Relaxed structures: Pna21 BiInO3(110) on P21/c NdSe2(100)

1 cell of BiInO3(110) on 2 of NdSe2(100), with [1-10] along [010]; the film is strained by +2.1% and +1.0% in the plane and −1.0% along its normal. The learned potential PET-MAD placed the film on the substrate, for up to three pairs of terminations. DFT then relaxed up to 6 Å on each side of the interface, with the rest of the substrate held and the rest of the film rigid, and the same atoms of each slab alone.

The interface (20 Bi, 20 In, 24 Nd, 60 O and 48 Se atoms), relaxed in r2SCAN+rVV10:
172
Lattice="8.3683 0 0 0 8.4023 0 0 0 60.48" pbc="T T F"
Se 1.005 3.106 7.422
Se 5.189 3.106 7.422
Se 1.088 7.308 7.425
Se 5.273 7.308 7.425
Nd 3.012 1.033 8.297
Nd 7.196 1.033 8.297
Nd 3.265 5.233 8.299
Nd 7.449 5.233 8.299
Se 0.762 0.947 10.636
Se 4.946 0.947 10.636
Se 1.33 5.15 10.636
Se 5.514 5.15 10.636
Se 2.856 3.174 10.668
Se 7.04 3.174 10.668
Se 3.421 7.375 10.666
Se 7.606 7.375 10.666
Nd 0.924 3.096 13.034
Nd 5.108 3.096 13.034
Nd 1.168 7.298 13.034
Nd 5.353 7.298 13.034
Se 3.11 1.014 13.827
Se 7.294 1.014 13.827
Se 3.167 5.215 13.827
Se 7.351 5.215 13.827
Se 1.018 3.115 16.065
Se 5.202 3.115 16.065
Se 1.075 7.316 16.065
Se 5.259 7.316 16.065
Nd 3.016 1.033 16.858
Nd 7.2 1.033 16.858
Nd 3.26 5.234 16.858
Nd 7.445 5.234 16.858
Se 0.757 0.962 19.17
Se 4.941 0.962 19.17
Se 2.849 3.186 19.208
Se 7.033 3.186 19.208
Se 1.335 5.163 19.17
Se 5.519 5.163 19.17
Se 3.427 7.387 19.208
Se 7.611 7.387 19.208
Nd 0.924 3.114 21.52
Nd 5.108 3.114 21.52
Nd 1.168 7.315 21.52
Nd 5.353 7.315 21.52
Se 3.11 1.032 22.313
Se 7.294 1.032 22.313
Se 3.167 5.233 22.313
Se 7.351 5.233 22.313
Se 1.018 3.133 24.552
Se 5.202 3.133 24.552
Se 1.075 7.334 24.552
Se 5.259 7.334 24.552
Nd 3.016 1.051 25.345
Nd 7.2 1.051 25.345
Nd 3.26 5.252 25.345
Nd 7.445 5.252 25.345
Se 0.642 0.958 27.606
Se 1.407 5.168 27.572
Se 3.266 3.069 27.681
Se 7.178 7.285 27.717
Se 3.48 7.472 27.732
Se 4.901 1.101 27.753
Se 6.969 3.295 27.768
Se 5.543 5.302 27.778
Nd 0.985 3.189 29.68
Nd 1.094 7.214 29.682
Nd 5.155 3.209 30.479
Nd 5.22 7.264 30.517
Se 2.893 1.03 30.555
Se 7.418 1.011 30.694
Se 3.056 5.24 30.979
Se 7.469 5.233 31.035
O 5.178 2.673 32.689
O 5.231 7.909 32.722
Bi 6.619 1.082 33.318
Bi 2.83 1.161 33.418
O 0.728 1.161 34.145
O 2.651 7.504 34.282
O 2.656 3.325 34.372
In 4.773 3.326 34.718
In 4.769 7.264 34.744
O 5.331 5.311 34.785
In 0.651 3.171 34.937
In 0.689 7.386 34.945
O 4.527 1.122 35.123
O 6.975 7.78 35.229
O 6.957 3.161 35.362
O 0.43 5.315 35.388
Bi 6.807 5.081 36.465
Bi 2.626 4.958 36.692
O 1.478 3.098 36.897
O 4.448 3.708 36.909
O 4.227 7.274 36.874
O 1.078 8.096 36.888
Bi 3.285 0.812 37.089
Bi 7.3 0.752 37.138
O 7.112 7.311 38.231
O 5.237 1.1 38.259
O 7.167 3.785 38.495
O 1.515 5.321 38.624
In 0.863 3.149 38.893
In 5.059 3.149 38.878
In 5.064 7.349 38.899
In 0.89 7.353 38.885
O 0.237 1.118 39.154
O 2.957 7.985 39.284
O 4.833 5.318 39.543
O 3.002 3.097 39.568
Bi 2.859 5.006 40.643
Bi 7.005 4.991 40.672
O 5.919 3.084 40.896
O 0.595 3.806 40.95
O 0.276 7.287 40.935
O 5.602 8.002 40.879
Bi 3.333 0.805 41.186
Bi 7.555 0.79 41.16
O 1.363 1.119 42.286
O 3.192 7.299 42.261
O 3.238 3.785 42.547
O 5.954 5.321 42.675
In 1.129 3.149 42.93
In 5.302 3.149 42.945
In 5.329 7.353 42.937
In 1.135 7.349 42.951
O 4.676 1.118 43.206
O 7.395 7.985 43.336
O 7.441 3.097 43.62
O 0.904 5.318 43.594
Bi 3.076 4.991 44.723
Bi 7.298 5.006 44.695
O 1.989 3.084 44.948
O 1.673 8.002 44.93
O 5.034 3.806 45.002
O 4.715 7.287 44.987
Bi 3.625 0.79 45.212
Bi 7.772 0.805 45.238
O 5.801 1.119 46.338
O 7.631 7.299 46.312
O 7.677 3.785 46.599
O 2.025 5.321 46.727
In 1.373 3.149 46.997
In 5.568 3.149 46.982
In 5.574 7.349 47.002
In 1.4 7.353 46.989
O 0.747 1.118 47.258
O 3.466 7.985 47.388
O 5.271 5.312 47.551
O 3.499 3.137 47.699
Bi 3.353 5.087 48.621
Bi 7.474 5.051 48.747
O 6.366 3.167 49.023
O 1.084 3.926 49.016
O 0.786 7.239 48.993
O 6.135 7.774 48.997
Bi 7.936 0.646 49.369
Bi 3.742 0.823 49.396
O 3.548 7.309 50.375
O 1.832 1.159 50.527
O 6.614 5.3 50.842
In 1.586 3.256 50.945
In 1.531 7.272 51.013
O 5.248 1.035 51.052
In 5.887 2.975 51.08
O 3.702 3.823 51.054
In 5.747 7.373 51.135
O 7.9 7.886 51.324
O 8.041 3.142 51.796
O 1.396 5.334 51.836
Bi 7.62 5.01 52.706
O 5.016 6.519 52.861
O 5.724 3.748 53.032
Bi 3.914 4.818 53.019

The strained slab of Pna21 BiInO3(110) alone (20 Bi, 20 In and 60 O atoms), relaxed in r2SCAN+rVV10:
100
Lattice="8.3683 0 0 0 8.4023 0 0 0 33.6" pbc="T T F"
Bi 6.704 0.614 6.735
O 4.902 7.94 6.711
O 5.585 2.305 6.89
Bi 2.995 0.808 7.045
O 0.862 1.14 7.916
O 2.575 7.34 7.94
O 2.724 3.692 8.422
In 4.874 3.173 8.617
In 0.724 3.073 8.737
O 5.369 5.237 8.71
In 4.736 7.18 8.667
O 6.922 8.028 8.687
In 0.666 7.462 8.804
O 4.001 1.095 8.904
O 0.41 5.364 9.201
O 7.068 3.113 9.365
Bi 6.897 5.025 10.343
Bi 2.69 4.834 10.384
O 1.461 3.032 10.749
O 4.46 3.547 10.747
O 4.26 7.369 10.723
O 1.178 8.124 10.726
Bi 3.14 0.842 10.997
Bi 7.26 0.892 11.134
O 7.125 7.339 12.036
O 5.359 1.108 12.203
O 7.155 3.781 12.355
O 1.503 5.317 12.483
In 5.047 3.145 12.738
In 0.878 7.349 12.745
In 0.851 3.145 12.753
In 5.052 7.345 12.759
O 0.225 1.114 13.014
O 2.944 7.981 13.144
O 2.99 3.093 13.428
O 4.821 5.314 13.402
Bi 2.846 5.002 14.503
Bi 6.993 4.987 14.531
O 5.59 7.998 14.738
O 5.907 3.08 14.756
O 0.583 3.802 14.81
O 0.264 7.283 14.795
Bi 3.321 0.801 15.046
Bi 7.543 0.786 15.02
O 1.35 1.115 16.146
O 3.179 7.295 16.121
O 3.225 3.781 16.407
O 5.942 5.317 16.535
In 1.117 3.145 16.79
In 5.29 3.145 16.805
In 1.123 7.345 16.811
In 5.317 7.349 16.797
O 4.664 1.114 17.066
O 7.383 7.981 17.196
O 7.429 3.093 17.48
O 0.892 5.314 17.454
Bi 3.064 4.987 18.583
Bi 7.285 5.002 18.555
O 1.977 3.08 18.808
O 4.703 7.283 18.846
O 1.661 7.998 18.79
O 5.022 3.802 18.861
Bi 3.613 0.786 19.072
Bi 7.76 0.801 19.098
O 5.789 1.115 20.198
O 7.619 7.295 20.172
O 7.665 3.781 20.459
O 2.013 5.317 20.587
In 5.556 3.145 20.841
In 1.387 7.349 20.849
In 1.361 3.145 20.857
In 5.562 7.345 20.862
O 0.735 1.114 21.118
O 3.454 7.981 21.248
O 5.259 5.308 21.411
O 3.487 3.133 21.559
Bi 3.34 5.083 22.481
Bi 7.462 5.047 22.607
O 6.354 3.163 22.883
O 1.072 3.921 22.876
O 0.774 7.235 22.853
O 6.123 7.769 22.857
Bi 7.924 0.642 23.229
Bi 3.73 0.819 23.256
O 3.536 7.305 24.235
O 1.82 1.155 24.387
O 6.602 5.296 24.702
In 1.574 3.252 24.805
O 5.236 1.031 24.912
In 5.875 2.971 24.939
O 3.69 3.819 24.914
In 1.519 7.269 24.873
In 5.735 7.369 24.994
O 7.888 7.882 25.184
O 8.029 3.138 25.656
O 1.384 5.33 25.696
Bi 7.608 5.006 26.566
O 5.004 6.515 26.721
O 5.712 3.744 26.891
Bi 3.902 4.814 26.879

The interface (20 Bi, 20 In, 24 Nd, 60 O and 48 Se atoms), relaxed in r2SCAN+rVV10:
172
Lattice="8.3683 0 0 0 8.4023 0 0 0 60.48" pbc="T T F"
Se 1.005 3.106 7.333
Se 5.189 3.106 7.333
Se 1.088 7.308 7.336
Se 5.273 7.308 7.336
Nd 3.012 1.033 8.208
Nd 7.196 1.033 8.208
Nd 3.265 5.233 8.211
Nd 7.449 5.233 8.211
Se 0.762 0.947 10.547
Se 4.946 0.947 10.547
Se 1.33 5.15 10.548
Se 5.514 5.15 10.548
Se 2.856 3.174 10.579
Se 7.04 3.174 10.579
Se 3.421 7.375 10.578
Se 7.606 7.375 10.578
Nd 0.924 3.096 12.945
Nd 5.108 3.096 12.945
Nd 1.168 7.298 12.945
Nd 5.353 7.298 12.945
Se 3.11 1.014 13.738
Se 7.294 1.014 13.738
Se 3.167 5.215 13.738
Se 7.351 5.215 13.738
Se 1.018 3.115 15.977
Se 5.202 3.115 15.977
Se 1.075 7.316 15.977
Se 5.259 7.316 15.977
Nd 3.016 1.033 16.77
Nd 7.2 1.033 16.77
Nd 3.26 5.234 16.77
Nd 7.445 5.234 16.77
Se 0.757 0.962 19.082
Se 4.941 0.962 19.082
Se 2.849 3.186 19.119
Se 7.033 3.186 19.119
Se 1.335 5.163 19.082
Se 5.519 5.163 19.082
Se 3.427 7.387 19.119
Se 7.611 7.387 19.119
Nd 0.924 3.114 21.432
Nd 5.108 3.114 21.432
Nd 1.168 7.315 21.432
Nd 5.353 7.315 21.432
Se 3.11 1.032 22.225
Se 7.294 1.032 22.225
Se 3.167 5.233 22.225
Se 7.351 5.233 22.225
Se 1.018 3.133 24.463
Se 5.202 3.133 24.463
Se 1.075 7.334 24.463
Se 5.259 7.334 24.463
Nd 3.016 1.051 25.256
Nd 7.2 1.051 25.256
Nd 3.26 5.252 25.256
Nd 7.445 5.252 25.256
Se 1.147 5.039 27.501
Se 5.299 5.043 27.541
Se 3.52 7.384 27.479
Se 7.701 7.399 27.477
Se 0.968 1.234 27.607
Se 5.127 1.21 27.595
Se 2.624 3.124 27.703
Se 6.764 3.116 27.754
Nd 1.376 7.327 29.541
Nd 5.546 7.35 29.539
Se 7.601 5.277 30.404
Nd 1.231 2.897 30.582
Se 3.303 5.161 30.59
Nd 5.487 2.986 30.712
Se 7.511 0.746 30.966
Se 3.346 0.845 30.988
O 0.763 3.509 32.742
O 5.984 3.787 32.775
Bi 7.749 5.084 33.14
Bi 3.691 5.668 33.416
O 1.62 5.768 34.105
O 3.528 3.682 34.337
O 3.614 7.791 34.472
In 5.604 3.304 34.829
In 1.513 3.371 34.773
O 6.176 1.323 34.899
In 1.523 7.664 34.955
In 5.666 7.705 35.045
O 7.77 3.87 35.241
O 5.349 5.599 35.197
O 1.284 1.349 35.375
O 7.811 7.625 35.488
Bi 7.712 1.164 36.541
Bi 3.42 1.066 36.755
O 1.818 4.075 36.845
O 5.021 3.322 36.932
O 2.282 7.596 36.945
Bi 8.149 5.172 37.115
Bi 4.065 5.25 37.131
O 5.224 8.231 37.051
O 7.913 3.369 38.281
O 5.992 5.567 38.282
O 7.972 8.255 38.549
O 2.321 1.388 38.677
In 1.695 3.42 38.939
In 1.668 7.619 38.947
In 5.864 7.618 38.932
In 5.869 3.416 38.953
O 1.043 5.587 39.208
O 3.762 4.052 39.338
O 5.638 1.385 39.596
O 3.807 7.567 39.622
Bi 3.664 1.074 40.697
Bi 7.81 1.058 40.725
O 6.408 4.069 40.932
O 6.724 7.553 40.95
O 1.082 3.355 40.989
O 1.4 8.275 41.004
Bi 4.139 5.275 41.24
Bi 8.36 5.26 41.214
O 3.997 3.366 42.315
O 2.168 5.588 42.34
O 4.043 8.255 42.601
O 6.76 1.388 42.729
In 1.94 3.416 43.005
In 6.134 3.42 42.991
In 1.935 7.618 42.984
In 6.107 7.619 42.999
O 5.482 5.587 43.26
O 8.201 4.052 43.39
O 1.709 1.385 43.648
O 8.246 7.567 43.674
Bi 8.103 1.074 44.749
Bi 3.881 1.058 44.777
O 5.521 3.355 45.04
O 2.478 4.069 44.984
O 2.795 7.553 45.002
O 5.839 8.275 45.055
Bi 0.209 5.275 45.292
Bi 4.431 5.26 45.266
O 0.068 3.366 46.366
O 6.607 5.588 46.392
O 0.114 8.255 46.652
O 2.83 1.388 46.781
In 2.205 3.42 47.043
In 6.374 7.618 47.035
In 6.379 3.416 47.056
In 2.178 7.619 47.051
O 1.552 5.587 47.312
O 4.271 4.052 47.442
O 6.147 1.386 47.71
O 4.321 7.594 47.745
Bi 4.168 1.105 48.778
Bi 8.324 1.011 48.875
O 1.52 3.337 49.018
O 6.863 4.097 48.984
O 7.143 7.6 49.117
O 1.896 8.234 49.136
Bi 0.451 5.271 49.335
Bi 4.583 5.262 49.409
O 4.428 3.332 50.504
O 2.606 5.53 50.474
O 4.552 8.369 50.789
O 7.316 1.574 51.014
In 2.291 3.404 51.017
In 6.672 3.57 51.032
In 6.562 7.414 51.174
In 2.375 7.545 51.155
O 5.902 5.487 51.263
O 0.319 4.15 51.366
O 2.071 1.485 51.743
O 0.309 7.648 51.691
Bi 4.388 0.855 52.798
Bi 0.067 1.003 52.763
O 6.347 8.378 53.022
O 3.177 7.665 53.077

The strained slab of Pna21 BiInO3(110) alone (20 Bi, 20 In and 60 O atoms), relaxed in r2SCAN+rVV10:
100
Lattice="8.3683 0 0 0 8.4023 0 0 0 33.6" pbc="T T F"
O 0.639 3.518 6.722
O 5.847 4.232 6.769
Bi 7.795 5.111 7.006
Bi 3.733 5.268 7.052
O 3.506 3.495 8.094
O 1.758 5.746 8.066
O 3.507 8.393 8.433
O 6.279 1.349 8.546
In 5.625 3.283 8.629
In 1.44 3.401 8.648
O 4.865 5.819 8.793
In 1.533 7.665 8.787
In 5.523 7.821 8.773
O 7.643 4.237 9.011
O 1.208 1.386 9.317
O 7.757 7.598 9.287
Bi 7.614 1.114 10.384
Bi 3.375 1.116 10.471
O 5.04 3.451 10.685
O 1.934 4.094 10.66
O 2.298 7.589 10.777
O 5.309 8.342 10.815
Bi 3.858 5.261 10.934
Bi 8.018 5.369 11.035
O 7.874 3.449 12.046
O 6.052 5.638 12.093
O 7.921 8.306 12.355
O 2.269 1.439 12.483
In 1.644 3.471 12.745
In 5.813 7.67 12.738
In 5.818 3.467 12.759
In 1.617 7.67 12.753
O 0.992 5.639 13.014
O 3.71 4.103 13.144
O 5.587 1.436 13.402
O 3.756 7.618 13.428
Bi 3.612 1.125 14.503
Bi 7.759 1.11 14.531
O 6.356 4.12 14.738
O 1.03 3.406 14.795
O 6.673 7.604 14.756
O 1.349 8.326 14.81
Bi 4.087 5.326 15.046
Bi 8.309 5.311 15.02
O 3.946 3.418 16.121
O 2.116 5.64 16.146
O 3.992 8.306 16.407
O 6.708 1.439 16.535
In 1.889 3.467 16.811
In 6.083 3.471 16.797
In 1.883 7.67 16.79
In 6.056 7.67 16.805
O 5.431 5.639 17.066
O 8.149 4.103 17.196
O 1.658 1.436 17.454
O 8.195 7.618 17.48
Bi 3.83 1.11 18.583
Bi 8.052 1.125 18.555
O 5.469 3.406 18.846
O 2.427 4.12 18.79
O 2.743 7.604 18.808
O 5.788 8.326 18.861
Bi 0.158 5.326 19.098
Bi 4.379 5.311 19.072
O 0.016 3.418 20.172
O 6.556 5.64 20.198
O 0.062 8.306 20.458
O 2.779 1.439 20.587
In 2.154 3.471 20.849
In 6.322 7.67 20.841
In 6.328 3.467 20.862
In 2.127 7.67 20.857
O 1.501 5.639 21.118
O 4.22 4.103 21.247
O 6.096 1.438 21.516
O 4.27 7.645 21.551
Bi 4.117 1.157 22.584
Bi 8.273 1.062 22.681
O 1.468 3.389 22.824
O 6.811 4.149 22.79
O 7.092 7.651 22.923
O 1.845 8.285 22.942
Bi 0.4 5.322 23.141
Bi 4.532 5.313 23.215
O 4.376 3.383 24.31
O 2.555 5.581 24.28
O 4.5 0.018 24.595
O 7.264 1.625 24.82
In 2.239 3.456 24.823
In 6.621 3.622 24.838
In 6.511 7.465 24.98
In 2.324 7.596 24.961
O 5.851 5.538 25.069
O 0.268 4.202 25.172
O 2.02 1.536 25.549
O 0.257 7.699 25.497
Bi 4.337 0.906 26.604
Bi 0.015 1.054 26.569
O 6.296 0.027 26.828
O 3.125 7.717 26.883

The interface (20 Bi, 20 In, 24 Nd, 60 O and 48 Se atoms), relaxed in r2SCAN+rVV10:
172
Lattice="8.3683 0 0 0 8.4023 0 0 0 60.48" pbc="T T F"
Se 1.005 3.106 7.084
Se 5.189 3.106 7.084
Se 1.088 7.308 7.087
Se 5.273 7.308 7.087
Nd 3.012 1.033 7.959
Nd 7.196 1.033 7.959
Nd 3.265 5.233 7.961
Nd 7.449 5.233 7.961
Se 0.762 0.947 10.298
Se 4.946 0.947 10.298
Se 2.856 3.174 10.33
Se 7.04 3.174 10.33
Se 1.33 5.15 10.298
Se 5.514 5.15 10.298
Se 3.421 7.375 10.328
Se 7.606 7.375 10.328
Nd 0.924 3.096 12.696
Nd 5.108 3.096 12.696
Nd 1.168 7.298 12.696
Nd 5.353 7.298 12.696
Se 3.11 1.014 13.489
Se 7.294 1.014 13.489
Se 3.167 5.215 13.489
Se 7.351 5.215 13.489
Se 1.018 3.115 15.727
Se 5.202 3.115 15.727
Se 1.075 7.316 15.727
Se 5.259 7.316 15.727
Nd 3.016 1.033 16.52
Nd 7.2 1.033 16.52
Nd 3.26 5.234 16.52
Nd 7.445 5.234 16.52
Se 0.757 0.962 18.832
Se 4.941 0.962 18.832
Se 1.335 5.163 18.832
Se 5.519 5.163 18.832
Se 2.849 3.186 18.87
Se 7.033 3.186 18.87
Se 3.427 7.387 18.87
Se 7.611 7.387 18.87
Nd 0.924 3.114 21.182
Nd 5.108 3.114 21.182
Nd 1.168 7.315 21.182
Nd 5.353 7.315 21.182
Se 3.11 1.032 21.975
Se 7.294 1.032 21.975
Se 3.167 5.233 21.975
Se 7.351 5.233 21.975
Se 1.018 3.133 24.214
Se 5.202 3.133 24.214
Se 1.075 7.334 24.214
Se 5.259 7.334 24.214
Nd 3.016 1.051 25.007
Nd 7.2 1.051 25.007
Nd 3.26 5.252 25.007
Nd 7.445 5.252 25.007
Se 3.532 7.384 27.249
Se 7.705 7.377 27.216
Se 0.955 1.196 27.308
Se 5.16 1.216 27.343
Se 5.333 5.018 27.305
Se 1.122 5.054 27.31
Se 6.86 3.131 27.431
Se 2.588 3.121 27.498
Nd 5.577 7.327 29.32
Nd 1.33 7.375 29.316
Nd 5.421 3.068 30.18
Se 3.38 5.334 30.238
Se 7.497 0.993 30.415
Nd 1.304 3.166 30.422
Se 3.298 0.825 30.626
Se 7.553 5.371 30.63
O 5.189 3.34 32.449
O 2.065 3.367 32.585
Bi 3.65 4.757 32.899
Bi 8.152 0.769 33.288
O 6.15 0.729 34.003
O 7.945 2.841 34.212
O 8.063 7.165 34.207
In 5.846 2.82 34.457
In 1.659 2.955 34.729
In 5.982 7.168 34.794
O 2.146 5.083 34.881
In 1.715 7.106 34.973
O 1.35 0.835 35.123
O 5.711 5.085 35.091
O 3.819 3.021 35.153
O 3.836 7.389 35.253
Bi 3.878 4.815 36.423
Bi 7.733 4.641 36.558
O 6.439 2.927 36.699
O 1.11 3.297 36.829
O 6.22 7.836 36.787
O 0.933 7.049 36.904
Bi 4.153 0.457 36.977
Bi 0.069 0.65 37.086
O 2.012 0.858 38.193
O 3.911 7.068 38.16
O 3.962 3.539 38.41
O 6.679 5.075 38.538
In 1.854 2.903 38.793
In 6.027 2.903 38.808
In 1.859 7.103 38.814
In 6.053 7.107 38.8
O 5.401 0.872 39.069
O 8.12 7.739 39.199
O 8.165 2.851 39.483
O 1.628 5.072 39.457
Bi 3.8 4.745 40.586
Bi 8.022 4.76 40.558
O 2.714 2.838 40.811
O 5.44 7.041 40.85
O 2.398 7.756 40.793
O 5.759 3.56 40.865
Bi 4.35 0.544 41.075
Bi 0.129 0.559 41.101
O 6.526 0.873 42.201
O 8.355 7.053 42.176
O 0.033 3.539 42.462
O 2.75 5.075 42.59
In 6.293 2.903 42.845
In 2.097 2.903 42.86
In 2.124 7.107 42.852
In 6.298 7.103 42.866
O 1.472 0.872 43.121
O 4.191 7.739 43.251
O 4.236 2.851 43.535
O 6.067 5.072 43.509
Bi 8.239 4.745 44.638
Bi 4.093 4.76 44.61
O 6.837 7.756 44.845
O 7.153 2.838 44.863
O 1.829 3.56 44.917
O 1.511 7.041 44.901
Bi 0.421 0.544 45.127
Bi 4.568 0.559 45.153
O 4.426 7.053 46.227
O 2.597 0.873 46.253
O 4.472 3.539 46.513
O 7.189 5.075 46.642
In 2.364 2.903 46.896
In 6.536 2.903 46.912
In 2.369 7.103 46.917
In 6.563 7.107 46.904
O 5.911 0.872 47.173
O 0.262 7.739 47.303
O 0.299 2.829 47.54
O 2.148 5.06 47.571
Bi 0.15 4.708 48.71
Bi 4.288 4.73 48.652
O 3.255 2.803 48.863
O 6.252 3.588 48.915
O 6.036 7.033 48.935
O 2.915 7.719 48.907
Bi 4.939 0.455 49.172
Bi 0.58 0.573 49.191
O 0.465 7.05 50.17
O 6.965 0.911 50.26
O 0.496 3.28 50.462
O 3.114 4.947 50.754
In 2.581 2.819 50.869
In 6.736 2.953 50.893
In 2.558 7.055 50.904
In 6.917 7.106 51.146
O 1.96 0.863 51.386
O 4.756 7.067 51.388
O 4.669 2.976 51.607
O 6.569 4.981 51.586
Bi 4.613 5.099 52.4
O 2.135 6.848 52.911
O 7.635 7.991 52.867
Bi 1.143 0.163 53.341

The strained slab of Pna21 BiInO3(110) alone (20 Bi, 20 In and 60 O atoms), relaxed in r2SCAN+rVV10:
100
Lattice="8.3683 0 0 0 8.4023 0 0 0 34.56" pbc="T T F"
Bi 3.107 4.366 6.811
O 2.124 2.64 7.24
O 4.981 3.804 7.299
Bi 7.995 0.905 7.733
O 6.041 0.783 8.548
O 7.941 7.179 8.532
O 7.861 2.867 8.733
O 2.274 5.072 8.749
In 5.701 2.903 9.013
In 1.677 2.856 9.245
In 1.655 7.029 9.274
In 5.876 7.159 9.252
O 1.122 0.748 9.391
O 3.746 7.474 9.68
O 5.647 5.118 9.89
O 3.771 2.854 9.965
Bi 3.669 4.778 10.941
Bi 7.672 4.67 10.979
O 6.588 2.834 11.198
O 1.328 3.534 11.237
O 6.377 7.79 11.221
O 0.99 7.006 11.276
Bi 4.081 0.509 11.429
Bi 8.317 0.531 11.484
O 2.106 0.86 12.562
O 3.953 7.037 12.597
O 3.987 3.542 12.833
O 6.704 5.078 12.962
In 1.879 2.906 13.216
In 6.051 2.906 13.232
In 1.884 7.106 13.237
In 6.078 7.11 13.224
O 5.426 0.875 13.493
O 8.145 7.742 13.622
O 8.19 2.854 13.906
O 1.653 5.075 13.881
Bi 3.825 4.748 15.01
Bi 8.047 4.763 14.981
O 2.739 2.841 15.234
O 2.422 7.759 15.217
O 5.784 3.563 15.288
O 5.465 7.044 15.273
Bi 4.375 0.547 15.499
Bi 0.154 0.562 15.524
O 6.551 0.876 16.624
O 0.012 7.056 16.599
O 0.058 3.542 16.885
O 2.775 5.078 17.014
In 2.122 2.906 17.283
In 6.318 2.906 17.268
In 2.149 7.11 17.275
In 6.323 7.106 17.289
O 1.497 0.875 17.544
O 4.216 7.742 17.674
O 6.092 5.075 17.932
O 4.261 2.854 17.958
Bi 4.118 4.763 19.033
Bi 8.264 4.748 19.061
O 7.178 2.841 19.286
O 1.854 3.563 19.34
O 1.536 7.044 19.325
O 6.861 7.759 19.269
Bi 0.445 0.547 19.55
Bi 4.593 0.562 19.576
O 2.622 0.876 20.676
O 4.451 7.056 20.651
O 4.497 3.542 20.937
O 7.213 5.078 21.065
In 2.389 2.906 21.32
In 6.561 2.906 21.335
In 2.394 7.106 21.341
In 6.588 7.11 21.327
O 5.936 0.875 21.596
O 0.286 7.742 21.726
O 0.324 2.832 21.963
O 2.172 5.063 21.995
Bi 0.175 4.711 23.133
Bi 4.312 4.733 23.076
O 3.28 2.806 23.287
O 6.277 3.591 23.338
O 2.94 7.722 23.33
O 6.061 7.036 23.358
Bi 4.963 0.458 23.596
Bi 0.605 0.576 23.614
O 0.489 7.053 24.593
O 6.99 0.914 24.684
O 0.521 3.283 24.885
O 3.139 4.95 25.178
In 2.606 2.822 25.293
In 6.761 2.956 25.317
In 2.583 7.058 25.327
In 6.941 7.109 25.569
O 1.985 0.866 25.809
O 4.781 7.071 25.811
O 4.694 2.979 26.03
O 6.593 4.984 26.01
Bi 4.638 5.102 26.823
O 2.16 6.851 27.335
O 7.66 7.994 27.29
Bi 1.168 0.166 27.764
